Relaxed structures: Fd-3m LaMg2(110) on Im-3m W(110)

1 cell of LaMg2(110) on 8 of W(110), with [1-10] along [001]; the film is strained by +2.0% and +2.0% in the plane and −1.0% along its normal. The learned potential PET-MAD placed the film on the substrate, for up to three pairs of terminations. DFT then relaxed up to 6 Å on each side of the interface, with the rest of the substrate held and the rest of the film rigid, and the same atoms of each slab alone.

The interface (8 La, 16 Mg and 48 W atoms), relaxed in r2SCAN+rVV10:
72
Lattice="3.6475 5.1584 0 -7.295 5.1584 0 0 0 38.4" pbc="T T F"
W -1.823 1.292 7.699
W 0.913 1.292 7.699
W -5.47 3.871 7.699
W -2.735 3.872 7.699
W 0.001 3.871 7.699
W 2.737 3.871 7.699
W -3.647 6.451 7.699
W -0.911 6.451 7.699
W 0.001 0.001 9.85
W -3.646 2.58 9.85
W -0.911 2.58 9.85
W 1.825 2.581 9.85
W -4.558 5.16 9.85
W -1.823 5.16 9.85
W 0.913 5.16 9.85
W -2.734 7.739 9.85
W -1.824 1.29 12.078
W 0.912 1.29 12.078
W -5.471 3.869 12.078
W -2.736 3.869 12.078
W 0 3.869 12.078
W 2.736 3.869 12.078
W -3.647 6.448 12.078
W -0.912 6.448 12.078
W -3.646 2.578 14.312
W -0.913 2.58 14.321
W 1.822 2.58 14.312
W -4.559 5.158 14.32
W -1.823 5.157 14.312
W 0.913 5.157 14.321
W 3.646 5.159 14.312
W -2.737 7.738 14.32
W 0.911 1.29 16.543
W -5.472 3.868 16.542
W -3.648 6.448 16.542
W -0.912 6.447 16.543
W -2.733 3.866 16.558
W 0 3.868 16.551
W 2.732 3.871 16.558
W 1.823 6.448 16.551
W 0.001 0.033 18.741
W 1.792 2.566 18.741
W -1.793 5.171 18.741
W -0.002 7.702 18.741
W -0.921 2.584 18.781
W -4.542 5.145 18.753
W 0.92 5.151 18.78
W -2.754 7.75 18.756
Mg -2.89 3.976 20.907
Mg -4.404 8.916 20.909
Mg -0.002 3.868 21.325
Mg 1.82 6.447 21.325
La -5.595 5.888 21.571
La -1.707 7.007 21.572
Mg -2.681 3.818 23.587
Mg 2.618 3.945 23.584
La -0.081 1.986 24.83
La 0.022 5.774 24.839
Mg -3.677 6.46 24.863
Mg -1.855 9.038 24.864
Mg -2.767 3.879 26.468
Mg 2.707 3.88 26.471
Mg -0.031 3.879 27.904
Mg 1.794 6.459 27.902
La -5.603 5.883 28.044
La -1.761 7.035 28.036
Mg 2.642 3.923 29.548
Mg -2.694 3.827 29.553
La 0.071 1.866 30.701
La -0.133 5.882 30.706
Mg -3.681 6.453 30.806
Mg -1.848 9.03 30.807

The strained slab of Fd-3m LaMg2(110) alone (8 La and 16 Mg atoms), relaxed in r2SCAN+rVV10:
24
Lattice="3.6475 5.1584 0 -7.295 5.1584 0 0 0 24" pbc="T T F"
Mg -2.918 3.981 6.818
Mg -4.445 8.927 6.819
Mg -0.034 3.875 8.178
Mg 1.789 6.454 8.179
La -5.531 5.827 8.37
La -1.834 7.082 8.374
Mg -2.764 3.871 9.782
Mg 2.696 3.881 9.783
La -0.018 1.933 11.201
La -0.048 5.819 11.2
Mg -3.683 6.456 11.331
Mg -1.858 9.036 11.332
Mg -2.769 3.878 12.814
Mg 2.705 3.879 12.817
Mg 1.792 6.457 14.248
Mg -0.033 3.878 14.251
La -5.605 5.881 14.39
La -1.763 7.034 14.382
Mg -2.696 3.826 15.899
Mg 2.64 3.921 15.894
La 0.069 1.865 17.047
La -0.135 5.881 17.052
Mg -3.683 6.451 17.152
Mg -1.85 9.028 17.153

The interface (8 La, 16 Mg and 48 W atoms), relaxed in r2SCAN+rVV10:
72
Lattice="3.6475 5.1584 0 -7.295 5.1584 0 0 0 38.4" pbc="T T F"
W -1.823 1.292 7.422
W 0.913 1.292 7.422
W -5.47 3.871 7.422
W -2.735 3.872 7.422
W 0.001 3.871 7.422
W 2.737 3.871 7.422
W -3.647 6.451 7.422
W -0.911 6.451 7.422
W 0.001 0.001 9.573
W -3.646 2.58 9.573
W -0.911 2.58 9.573
W 1.825 2.581 9.573
W -4.558 5.16 9.573
W -1.823 5.16 9.573
W 0.913 5.16 9.573
W -2.734 7.739 9.573
W -1.824 1.29 11.801
W 0.912 1.29 11.801
W -5.471 3.869 11.801
W -2.736 3.869 11.801
W 0 3.869 11.801
W 2.736 3.869 11.801
W -3.647 6.448 11.801
W -0.912 6.448 11.801
W -0.916 2.582 14.037
W -7.293 5.158 14.041
W -4.558 5.157 14.038
W -1.826 5.16 14.041
W 0.915 5.156 14.037
W -5.47 7.736 14.041
W -2.737 7.739 14.038
W -0.003 7.738 14.041
W -1.824 1.29 16.265
W 0.905 1.294 16.261
W -5.472 3.869 16.275
W -2.739 3.871 16.285
W 0 3.869 16.265
W -3.648 6.448 16.275
W -0.906 6.444 16.262
W -4.558 9.026 16.285
W -0.947 2.603 18.433
W 0.945 5.135 18.436
W -3.649 2.614 18.508
W -1.858 5.147 18.508
W -4.584 5.176 18.452
W -5.439 7.749 18.507
W -2.712 7.721 18.453
W -3.648 10.282 18.507
Mg -5.48 3.875 20.802
Mg -3.654 6.454 20.803
La 0.218 1.78 20.991
La -0.238 5.969 20.993
Mg -2.61 3.779 21.242
Mg 2.593 3.97 21.237
Mg -1.827 1.302 23.693
Mg 0 3.88 23.694
La -5.527 5.856 23.738
La -1.768 7.067 23.736
Mg -2.75 3.893 24.982
Mg -4.544 9.031 24.983
Mg -5.469 3.88 26.606
Mg -3.645 6.46 26.605
La 0.024 1.933 26.656
La -0.026 5.833 26.658
Mg -2.741 3.883 28.122
Mg -4.55 9.031 28.124
La -5.482 5.816 29.604
La -1.817 7.1 29.606
Mg -1.828 1.295 29.673
Mg 0 3.873 29.674
Mg -2.884 3.984 31.086
Mg -4.415 8.925 31.088

The strained slab of Fd-3m LaMg2(110) alone (8 La and 16 Mg atoms), relaxed in r2SCAN+rVV10:
24
Lattice="3.6475 5.1584 0 -7.295 5.1584 0 0 0 24" pbc="T T F"
Mg -5.473 3.888 6.797
Mg -3.649 6.468 6.795
La 0.144 1.852 6.91
La -0.144 5.924 6.909
Mg -2.672 3.843 8.068
Mg 2.672 3.933 8.069
Mg -1.824 1.309 9.718
Mg 0 3.888 9.718
La -5.557 5.883 9.652
La -1.735 7.049 9.65
Mg -2.743 3.893 11.158
Mg 2.742 3.886 11.158
La 0.021 1.943 12.737
Mg -5.472 3.889 12.687
La -0.029 5.842 12.74
Mg -3.648 6.47 12.687
Mg -2.744 3.892 14.203
Mg 2.743 3.881 14.205
La -5.484 5.826 15.686
La -1.82 7.11 15.688
Mg -1.83 1.304 15.755
Mg -0.002 3.882 15.755
Mg -2.887 3.993 17.168
Mg -4.418 8.935 17.169

The interface (8 La, 16 Mg and 48 W atoms), relaxed in r2SCAN+rVV10:
72
Lattice="3.6475 5.1584 0 -7.295 5.1584 0 0 0 38.4" pbc="T T F"
W -1.823 1.292 7.056
W 0.913 1.292 7.056
W -5.47 3.871 7.056
W -2.735 3.872 7.056
W 0.001 3.871 7.056
W 2.737 3.871 7.056
W -3.647 6.451 7.056
W -0.911 6.451 7.056
W 0.001 0.001 9.207
W -3.646 2.58 9.207
W -0.911 2.58 9.207
W 1.825 2.581 9.207
W -4.558 5.16 9.207
W -1.823 5.16 9.207
W 0.913 5.16 9.207
W -2.734 7.739 9.207
W -1.824 1.29 11.435
W 0.912 1.29 11.435
W -5.471 3.869 11.435
W -2.736 3.869 11.435
W 0 3.869 11.435
W 2.736 3.869 11.435
W -3.647 6.448 11.435
W -0.912 6.448 11.435
W -0.008 0.005 13.676
W -3.646 2.578 13.674
W -0.912 2.58 13.675
W 1.82 2.582 13.678
W -4.564 5.161 13.668
W -1.825 5.16 13.674
W 0.911 5.158 13.675
W -2.74 7.741 13.668
W -1.816 1.284 15.93
W 0.903 1.298 15.909
W -5.479 3.874 15.874
W -2.73 3.868 15.894
W -0.002 3.87 15.932
W 2.725 3.874 15.909
W -0.909 6.443 15.894
W -3.653 6.452 15.908
W -3.634 2.57 18.028
W -7.281 5.149 18.1
W -4.584 5.162 18.068
W -1.812 5.15 18.12
W -2.748 7.759 18.069
W -0.914 2.542 18.159
W 1.81 2.59 18.157
W 0.947 5.174 18.159
Mg -3.36 6.242 20.241
Mg -6.324 6.367 20.605
Mg -4.459 9.002 20.606
La -4.482 3.169 20.73
La -0.586 4.287 20.813
Mg -1.763 1.252 22.307
Mg -3.9 6.646 22.791
Mg -2.818 3.932 23.892
Mg -0.987 6.518 23.894
La 0.814 3.298 23.976
La -6.512 4.625 23.95
Mg -1.947 1.386 25.55
Mg -3.767 6.545 25.554
Mg 0.813 1.377 27.031
Mg 2.63 3.945 27.029
La -0.996 4.584 27.063
La -4.753 3.368 27.164
Mg -1.878 1.336 28.522
Mg -3.775 6.544 28.691
La -6.436 4.551 29.922
La 0.76 3.337 29.984
Mg -2.768 3.881 30.023
Mg -0.928 6.477 30.022
Mg -1.722 1.218 31.452

The strained slab of Fd-3m LaMg2(110) alone (8 La and 16 Mg atoms), relaxed in r2SCAN+rVV10:
24
Lattice="3.6475 5.1584 0 -7.295 5.1584 0 0 0 25.6" pbc="T T F"
Mg -3.656 6.468 6.85
Mg 0.824 1.374 8.239
Mg 2.639 3.943 8.24
La -4.733 3.361 8.313
La -0.995 4.585 8.417
Mg -1.938 1.385 9.661
Mg -3.706 6.505 9.797
La 0.778 3.333 11.216
La -6.42 4.557 11.175
Mg -2.841 3.929 11.288
Mg -0.989 6.547 11.288
Mg -1.927 1.378 12.795
Mg -3.747 6.537 12.798
Mg 0.833 1.37 14.276
Mg 2.65 3.937 14.273
La -0.976 4.576 14.307
La -4.733 3.36 14.409
Mg -1.857 1.329 15.767
Mg -3.755 6.536 15.936
La 0.78 3.33 17.229
La -6.415 4.544 17.167
Mg -2.748 3.873 17.267
Mg -0.907 6.469 17.266
Mg -1.702 1.211 18.696
